Relaxed structures: Immm LiC(112) on F-43m InP(110)

3 cells of LiC(112) on 3 of InP(110), with [11-1] along [1-10]; the film is strained by +3.8% and +0.4% in the plane and −1.1% along its normal. The learned potential PET-MAD placed the film on the substrate, for up to three pairs of terminations. DFT then relaxed up to 6 Å on each side of the interface, with the rest of the substrate held and the rest of the film rigid, and the same atoms of each slab alone.

The interface (60 C, 33 In, 60 Li and 33 P atoms), relaxed in r2SCAN+rVV10:
186
Lattice="4.162 0 0 0 17.658 0 0 0 53.76" pbc="T T F"
P 2.079 4.235 6.545
P 2.079 10.121 6.545
P 2.079 16.007 6.545
In 4.16 5.468 7.205
In 4.16 11.354 7.205
In 4.16 17.24 7.205
In 2.084 2.93 8.765
In 2.084 8.816 8.765
In 2.084 14.702 8.765
P 0.002 1.466 8.865
P 0.002 7.352 8.865
P 0.002 13.238 8.865
P 2.082 4.383 10.899
P 2.082 10.269 10.899
P 2.082 16.155 10.899
In 0.002 5.865 10.959
In 0.002 11.752 10.959
In 0.002 17.637 10.959
P 0 1.472 13.005
In 2.081 2.943 13.005
P 0 7.357 13.005
In 2.081 8.829 13.005
P 0 13.243 13.005
In 2.081 14.715 13.005
In 0 0 15.086
P 2.081 4.415 15.086
In 0 5.886 15.086
P 2.081 10.3 15.086
In 0 11.772 15.086
P 2.081 16.186 15.086
P 0 1.472 17.167
In 2.081 2.943 17.167
P 0 7.357 17.167
In 2.081 8.829 17.167
P 0 13.243 17.167
In 2.081 14.715 17.167
In 0 0 19.248
P 2.081 4.415 19.248
In 0 5.886 19.248
P 2.081 10.3 19.248
In 0 11.772 19.248
P 2.081 16.186 19.248
P 0 1.472 21.329
In 2.081 2.943 21.329
P 0 7.357 21.329
In 2.081 8.829 21.329
P 0 13.243 21.329
In 2.081 14.715 21.329
P 2.086 4.391 23.43
In 0.011 5.858 23.373
P 2.071 10.306 23.409
In 4.147 11.776 23.403
P 2.09 16.176 23.428
In 0.008 17.654 23.408
P 0.071 7.385 25.4
P 4.142 1.483 25.486
In 2.163 8.844 25.503
P 4.12 13.242 25.484
In 2.01 14.72 25.54
In 2.079 2.954 25.56
In 0.08 5.757 27.305
In 0.238 11.574 27.373
In 3.85 17.492 27.385
P 2.124 4.312 27.704
P 2.317 10.143 27.674
P 1.797 16.068 27.683
C 0.368 6.936 29.218
C 3.475 0.988 29.365
C 0.229 12.739 29.357
Li 0.603 2.895 29.536
Li 2.924 8.669 29.68
Li 2.253 11.676 29.732
Li 1.726 14.595 29.721
Li 2.742 5.734 29.778
Li 1.283 17.589 29.777
C 2.659 1.685 30.007
C 3.724 13.536 30.047
C 1.053 7.515 30.081
C 0.068 4.208 31.356
C 2.924 10.1 31.401
C 1.572 16.017 31.433
Li 2.114 3.09 31.607
Li 0.758 9.026 31.617
Li 3.499 14.963 31.632
Li 3.023 0.237 31.745
Li 0.114 11.975 31.717
C 3.376 5.002 31.82
Li 1.272 6.082 31.823
C 2.109 10.929 31.868
C 0.778 16.857 31.913
C 2.696 1.626 33.404
C 1.248 7.495 33.436
C 4.075 13.394 33.382
Li 0.509 0.59 33.603
Li 4.055 3.511 33.616
Li 3.184 6.441 33.575
Li 2.667 9.41 33.631
Li 1.872 12.351 33.567
Li 1.306 15.29 33.633
C 1.868 2.462 33.83
C 0.437 8.36 33.833
C 3.266 14.235 33.835
C 3.842 4.957 35.288
C 2.455 10.843 35.288
C 1.068 16.729 35.288
Li 1.622 3.864 35.504
Li 0.235 9.75 35.504
Li 3.01 15.636 35.504
Li 2.419 0.901 35.586
Li 1.031 6.787 35.586
Li 3.806 12.673 35.586
C 2.971 5.688 35.806
C 1.584 11.574 35.806
C 0.196 17.46 35.806
C 2.206 2.404 37.221
C 0.819 8.29 37.221
C 3.594 14.176 37.221
Li 4.148 1.311 37.436
Li 2.761 7.197 37.436
Li 1.374 13.083 37.436
Li 3.557 4.234 37.518
Li 2.17 10.12 37.518
Li 0.783 16.006 37.518
C 1.335 3.136 37.738
C 4.109 9.022 37.738
C 2.722 14.908 37.738
C 3.345 5.737 39.153
C 1.958 11.623 39.153
C 0.57 17.51 39.153
Li 1.125 4.645 39.368
Li 3.9 10.531 39.368
Li 2.512 16.417 39.368
Li 1.921 1.682 39.451
Li 0.534 7.568 39.451
Li 3.309 13.454 39.451
C 3.861 0.583 39.67
C 2.474 6.469 39.67
C 1.086 12.355 39.67
C 1.709 3.185 41.085
C 0.322 9.071 41.085
C 3.096 14.957 41.085
Li 3.651 2.092 41.3
Li 2.264 7.978 41.3
Li 0.876 13.864 41.3
Li 3.06 5.016 41.383
Li 1.673 10.902 41.383
Li 0.285 16.788 41.383
C 0.838 3.917 41.603
C 3.612 9.803 41.603
C 2.225 15.689 41.603
C 0.053 0.538 43.055
C 2.828 6.424 43.055
C 1.441 12.31 43.055
Li 1.429 2.418 43.29
Li 0.63 5.38 43.254
Li 0.041 8.303 43.29
Li 3.405 11.267 43.254
Li 2.816 14.19 43.29
Li 2.018 17.152 43.254
C 3.39 1.373 43.479
C 2.002 7.26 43.479
C 0.615 13.146 43.479
C 1.182 3.86 44.954
C 3.957 9.746 44.954
C 2.569 15.632 44.954
Li 3.164 2.808 45.163
Li 1.777 8.694 45.163
Li 0.39 14.579 45.163
Li 2.579 5.702 45.261
Li 1.191 11.588 45.261
Li 3.966 17.474 45.261
C 0.416 4.673 45.512
C 3.191 10.559 45.512
C 1.804 16.445 45.512
C 3.78 1.229 46.918
C 2.393 7.115 46.918
C 1.005 13.001 46.918
Li 1.606 0.388 46.981
Li 0.219 6.274 46.981
Li 2.993 12.159 46.981
Li 0.991 2.973 47.097
Li 3.766 8.859 47.097
Li 2.378 14.745 47.097
C 2.925 2.082 47.239
C 1.538 7.968 47.239
C 0.151 13.854 47.239

The strained slab of Immm LiC(112) alone (60 C and 60 Li atoms), relaxed in r2SCAN+rVV10:
120
Lattice="4.162 0 0 0 17.658 0 0 0 30.72" pbc="T T F"
C 3.17 0.955 6.575
C 1.782 6.841 6.576
C 0.395 12.727 6.576
Li 0.911 0.037 6.7
Li 3.685 5.923 6.701
Li 2.298 11.809 6.701
Li 0.319 2.649 6.814
Li 3.093 8.536 6.813
Li 1.706 14.422 6.813
C 2.286 1.789 6.873
C 0.898 7.675 6.873
C 3.673 13.561 6.873
C 0.091 4.227 8.283
C 2.865 10.113 8.283
C 1.478 15.999 8.282
Li 2.101 3.193 8.531
Li 0.714 9.079 8.531
Li 3.488 14.965 8.53
Li 2.898 0.212 8.647
Li 1.511 6.098 8.647
Li 0.124 11.984 8.647
C 3.497 5.05 8.846
C 2.109 10.935 8.846
C 0.722 16.822 8.846
C 2.673 1.639 10.313
C 1.286 7.526 10.313
C 4.061 13.412 10.313
Li 0.47 0.593 10.5
Li 3.245 6.479 10.5
Li 1.858 12.365 10.5
Li 4.057 3.527 10.551
Li 2.669 9.413 10.551
Li 1.282 15.3 10.55
C 1.853 2.481 10.743
C 0.466 8.367 10.743
C 3.241 14.253 10.743
C 3.843 4.977 12.203
C 2.456 10.864 12.203
C 1.068 16.75 12.203
Li 1.623 3.885 12.418
Li 0.236 9.771 12.418
Li 3.01 15.657 12.418
Li 2.419 0.922 12.501
Li 1.032 6.808 12.501
Li 3.807 12.694 12.501
C 2.971 5.709 12.72
C 1.584 11.595 12.72
C 0.197 17.481 12.72
C 2.207 2.425 14.135
C 0.82 8.311 14.135
C 3.594 14.197 14.135
Li 4.149 1.332 14.35
Li 3.558 4.255 14.433
Li 2.762 7.218 14.35
Li 2.171 10.141 14.433
Li 1.374 13.104 14.35
Li 0.783 16.027 14.433
C 1.336 3.157 14.652
C 4.11 9.043 14.652
C 2.723 14.929 14.652
C 3.346 5.758 16.068
C 1.958 11.644 16.068
C 0.571 17.53 16.068
Li 1.126 4.666 16.283
Li 3.901 10.552 16.283
Li 2.513 16.438 16.283
Li 1.922 1.703 16.365
Li 0.535 7.589 16.365
Li 3.309 13.475 16.365
C 3.862 0.604 16.585
C 2.474 6.49 16.585
C 1.087 12.376 16.585
C 1.71 3.206 18
C 0.322 9.092 18
C 3.097 14.978 18
Li 3.652 2.113 18.215
Li 2.264 7.999 18.215
Li 0.877 13.885 18.215
Li 3.061 5.036 18.298
Li 1.673 10.922 18.298
Li 0.286 16.808 18.298
C 0.838 3.938 18.517
C 3.613 9.824 18.517
C 2.226 15.71 18.517
C 0.054 0.559 19.969
C 2.829 6.445 19.969
C 1.441 12.331 19.969
Li 1.429 2.438 20.205
Li 0.631 5.401 20.168
Li 0.042 8.324 20.205
Li 3.406 11.287 20.168
Li 2.817 14.21 20.205
Li 2.019 17.173 20.168
C 3.39 1.394 20.394
C 2.003 7.28 20.394
C 0.616 13.166 20.394
C 1.183 3.881 21.869
C 3.957 9.767 21.869
C 2.57 15.653 21.869
Li 3.165 2.828 22.078
Li 1.778 8.714 22.078
Li 0.39 14.6 22.078
Li 2.579 5.723 22.176
Li 1.192 11.609 22.176
Li 3.966 17.495 22.176
C 0.417 4.694 22.426
C 3.192 10.58 22.426
C 1.805 16.466 22.426
C 3.781 1.25 23.833
C 2.393 7.136 23.833
C 1.006 13.022 23.833
Li 1.607 0.408 23.896
Li 0.219 6.294 23.896
Li 2.994 12.18 23.896
Li 0.992 2.994 24.012
Li 3.767 8.88 24.012
Li 2.379 14.766 24.012
C 2.926 2.103 24.154
C 1.539 7.989 24.154
C 0.151 13.875 24.154
